Relaxed point defects in NiGe2 (Cmcm)

Each is one defect in a periodic cell, named by the atoms that it adds and removes. Nearby atoms may have rearranged, and its site needn't be the most stable one. Unless it was free, the lattice is the bulk crystal's, which may come from another functional.

P in place of one Ni atom (Ge36Ni17P), relaxed in r2SCAN:
54
Lattice="-6.0866 -7.0068 0 0 -14.0136 0 0 0 11.3354" pbc="T T T"
Ge -4.21 -11.701 0.75
Ni -3.993 -17.754 0.846
Ge -6.082 -13.33 0.841
Ni -2.085 -10.747 0.847
Ge -1.867 -4.694 0.75
Ge -6.082 -18.811 0.936
Ge -2.04 -13.256 0.944
Ge -4.038 -6.25 0.943
P -6.082 -10.112 1.622
Ge -4.015 -16.327 2.732
Ge -2.062 -9.32 2.732
Ni -6.082 -17.375 2.822
Ge -6.082 -14.787 2.761
Ni -4.204 -10.309 2.809
Ni -1.873 -3.302 2.809
Ge -2.156 -14.679 2.862
Ge -3.921 -7.672 2.862
Ge -6.082 -8.77 3.614
Ge -6.082 -18.849 4.646
Ge -6.082 -13.266 4.645
Ni -4.053 -17.652 4.698
Ge -4.067 -11.729 4.742
Ni -2.024 -10.646 4.698
Ge -2.01 -4.722 4.742
Ge -2.095 -13.234 4.766
Ge -3.982 -6.228 4.766
Ni -6.082 -10.658 4.935
Ni -6.082 -17.407 6.523
Ge -6.082 -14.76 6.521
Ge -4.063 -16.232 6.584
Ge -2.047 -14.749 6.635
Ge -2.014 -9.226 6.584
Ge -4.03 -7.742 6.635
Ni -4.05 -10.365 6.704
Ge -6.082 -9.176 6.75
Ni -2.028 -3.358 6.703
Ge -6.082 -18.847 8.405
Ni -4.07 -17.687 8.422
Ge -6.082 -13.338 8.44
Ni -2.008 -10.68 8.422
Ge -4.044 -11.905 8.455
Ni -6.082 -10.704 8.535
Ge -2.034 -4.898 8.455
Ge -1.997 -13.332 8.554
Ge -4.08 -6.325 8.553
Ni -3.998 -10.34 10.147
Ni -2.08 -3.333 10.147
Ni -6.082 -17.478 10.316
Ge -4.096 -16.269 10.345
Ge -6.082 -14.813 10.318
Ge -1.982 -9.263 10.345
Ge -4.073 -7.811 10.45
Ge -2.004 -14.818 10.45
Ge -6.082 -9.435 10.629

P in place of one Ge atom (Ge35Ni18P), relaxed in r2SCAN:
54
Lattice="-6.0866 -7.0068 0 0 -14.0136 0 0 0 11.3354" pbc="T T T"
P -6.082 -18.747 0.947
Ni -4.116 -17.7 0.946
Ge -6.082 -13.249 0.947
Ge -1.956 -13.248 0.945
Ge -4.045 -11.767 0.947
Ni -1.961 -10.693 0.946
Ni -6.082 -10.617 0.947
Ge -4.12 -6.241 0.946
Ge -2.032 -4.76 0.946
Ni -6.082 -17.512 2.768
Ge -4.083 -16.236 2.825
Ge -6.082 -14.744 2.825
Ge -2.027 -14.743 2.83
Ni -4.043 -10.347 2.838
Ge -6.082 -9.208 2.847
Ge -1.995 -9.229 2.825
Ge -4.051 -7.737 2.831
Ni -2.035 -3.339 2.838
Ni -4.06 -17.648 4.721
Ge -6.082 -13.271 4.721
Ge -2.03 -13.273 4.722
Ge -4.053 -11.791 4.714
Ni -6.082 -10.636 4.736
Ni -2.017 -10.642 4.721
Ge -4.048 -6.266 4.724
Ge -2.025 -4.783 4.715
Ge -6.082 -18.821 4.754
Ni -6.082 -17.373 6.614
Ge -4.053 -16.223 6.614
Ge -6.082 -14.745 6.615
Ge -2.032 -14.749 6.613
Ni -4.054 -10.375 6.614
Ge -6.082 -9.205 6.614
Ge -2.024 -9.217 6.613
Ge -4.045 -7.743 6.614
Ni -2.023 -3.367 6.614
Ge -6.082 -18.821 8.473
Ni -4.06 -17.648 8.506
Ge -6.082 -13.27 8.508
Ge -2.03 -13.273 8.504
Ge -4.053 -11.79 8.515
Ni -6.082 -10.636 8.492
Ni -2.017 -10.642 8.506
Ge -4.047 -6.267 8.505
Ge -2.025 -4.783 8.513
Ge -4.083 -16.236 10.404
Ge -6.082 -14.743 10.404
Ge -2.026 -14.744 10.396
Ni -4.042 -10.346 10.391
Ge -6.082 -9.208 10.381
Ge -1.994 -9.229 10.402
Ge -4.05 -7.737 10.397
Ni -2.035 -3.339 10.39
Ni -6.082 -17.513 10.459
